Relaxed surfaces of Si2O3 (P-62c)

Miller indices refer to the conventional cell with roughly a = 5.0 Å, c = 7.0 Å. A slab's termination, or an adsorbate's site, needn't be the most stable one. Unless it was free, the lattice is the bulk crystal's, which may come from another functional.

A (0001) slab (12 O and 8 Si atoms), relaxed in r2SCAN:
20
Lattice="5.0545 0 0 -2.5273 4.3774 0 0 0 25.2947" pbc="T T F"
Si 2.527 1.459 6.87
O 2.068 0.004 7.456
O 4.017 1.789 7.456
O 1.497 2.584 7.456
Si 0 2.918 8
Si 0 2.918 10.342
O 2.091 0 10.91
O -1.045 1.811 10.91
O 1.482 2.567 10.91
Si 2.527 1.459 11.478
Si 2.527 1.459 13.816
O 2.091 0 14.384
O -1.045 1.811 14.384
O 1.482 2.567 14.384
Si 0 2.918 14.953
Si 0 2.918 17.295
O 2.068 0.004 17.838
O 4.017 1.789 17.838
O 1.497 2.584 17.838
Si 2.527 1.459 18.424

A (10-10) slab (36 O and 24 Si atoms), relaxed in r2SCAN with the first 20 atoms held:
60
Lattice="8.5988 0 0 2.6565 8.1782 0 0 0 25.393" pbc="T T F"
O 8.344 0.351 11.237
O 2.559 2.396 11.237
O 5.372 4.44 11.237
O 8.186 6.485 11.237
Si 0.461 0.335 12.696
Si 2.353 1.709 12.696
Si 6.089 4.424 12.696
Si 7.98 5.799 12.696
O 3.684 0.847 13.05
O 6.498 2.891 13.05
O 9.312 4.936 13.05
O 3.527 6.98 13.05
O 7.984 0.847 13.802
O 2.199 2.891 13.802
O 5.012 4.936 13.802
O 7.826 6.98 13.802
Si 4.761 0.335 14.156
Si 6.652 1.709 14.156
Si 1.789 4.424 14.156
Si 3.681 5.799 14.156
O 4.396 0.824 7.102
O 2.626 5.367 7.44
O 5.042 7.085 7.542
O 8.839 3.552 7.555
Si 6.387 7.998 8.058
Si 1.593 4.371 8.227
Si 3.952 6.101 8.2
Si 7.906 2.646 8.462
O 8.204 1.127 8.714
O 7.432 6.853 8.722
O 2.353 3.089 8.798
O 4.758 4.83 8.767
O 6.687 3.209 9.259
O 9.408 5.2 9.369
O 3.238 6.942 9.39
O 3.214 0.626 9.458
Si 8.678 6.639 9.699
Si 3.293 2.196 9.789
Si 5.166 3.685 9.805
Si 10.661 7.978 9.754
O 4.05 0.365 15.617
O 6.852 2.387 15.616
O 9.688 4.445 15.62
O 3.876 6.49 15.613
Si 7.538 2.431 17.085
Si 9.429 3.808 17.088
Si 4.534 6.557 17.094
Si 6.433 7.938 17.097
O 7.926 0.904 17.522
O 2.162 2.969 17.531
O 5.044 5.068 17.518
O 7.688 6.994 17.529
O 3.706 1.015 18.147
O 3.363 7.009 18.146
O 6.474 3.025 18.156
O 9.19 5.003 18.159
Si 3.277 2.508 18.639
Si 10.68 7.887 18.639
Si 5.633 4.266 18.86
Si 8.274 6.186 18.869

A (20-21) slab (30 O and 20 Si atoms), relaxed in r2SCAN with the first 21 atoms held:
50
Lattice="5.0545 0 0 2.5273 14.5851 0 0 0 25.2028" pbc="T T F"
Si 2.527 6.742 10.511
O 4.008 6.092 10.677
Si 5.055 2.986 10.859
O 7.148 13.271 11.036
Si 2.527 8.972 11.212
O 1.481 5.866 11.394
Si 5.055 5.216 11.56
O 4.008 9.409 11.721
O 4.62 2.004 12.079
O 6.535 9.184 12.438
Si 2.527 13.377 12.599
O 4.008 12.727 12.765
Si 5.055 9.621 12.946
O 4.62 5.322 13.123
Si 5.055 1.022 13.3
O 6.535 12.502 13.482
Si 5.055 11.852 13.648
O 1.481 1.46 13.809
O 4.62 8.64 14.167
O 4.008 1.234 14.526
Si 5.055 5.428 14.686
Si 4.936 9.651 7.118
O 6.345 10.387 7.57
O 2.241 1.301 8.114
O 3.885 10.296 8.228
O 6.462 13.757 8.522
Si 2.392 10.705 8.71
Si 5.103 14.487 8.977
O 2.087 7.15 9.067
O 3.945 13.399 9.11
Si 2.442 12.901 9.44
Si 2.645 1.92 9.611
O 4.021 2.769 9.636
O 1.986 9.964 10.085
O 1.519 2.762 10.384
O 1.456 4.716 14.96
Si 2.499 1.339 15.074
O 4.611 12.088 15.177
O 3.999 4.416 15.494
Si 4.905 7.799 15.511
Si 2.534 3.768 15.729
O 2.215 0.046 16.053
O 6.279 8.312 16.211
O 3.723 8.273 16.547
Si 4.816 13.021 16.466
Si 2.45 9.304 16.602
Si 2.382 11.512 17.089
O 6.213 12.595 17.146
O 3.621 12.532 17.44
O 2.274 10.147 18.051

A (10-12) slab (24 O and 16 Si atoms), relaxed in r2SCAN with the first 14 atoms held:
40
Lattice="5.0545 0 0 0 11.182 0 0 0 24.5977" pbc="T T F"
Si 0 4.561 10.476
O 4.62 3.064 10.937
O 2.093 8.655 10.937
Si 0 1.567 11.399
O 1.481 1.645 12.065
O 4.008 7.236 12.065
Si 0 6.016 12.306
Si 2.527 7.867 12.291
O 4.008 1.056 12.533
O 1.481 6.647 12.533
Si 2.527 1.134 13.199
O 4.62 5.228 13.66
O 2.093 10.819 13.66
Si 2.527 9.322 14.122
Si 0.931 2.399 7.165
O 4.348 7.899 7.299
O 2.023 3.484 7.859
Si 3.029 7.678 8.025
O 2.25 6.247 8.077
O 0.265 1.385 8.32
Si 2.492 4.772 8.744
O 4.059 4.811 9.194
O 1.052 10.246 9.203
Si 5.007 0.225 9.465
Si 2.4 9.433 9.517
O 3.583 10.571 9.48
O 1.561 4.68 10.065
O 4.088 9.203 14.532
Si 2.48 2.476 15.132
O 1.055 3.312 15.118
Si 4.927 4.451 15.081
O 3.58 3.637 15.394
O 1.532 9.073 15.404
Si 5.019 9.112 15.853
O 2.793 1.316 16.278
O 4.777 7.636 16.52
Si 0.502 6.206 16.572
O 4.55 10.399 16.738
O 1.821 5.984 17.299
Si 3.458 0.302 17.433
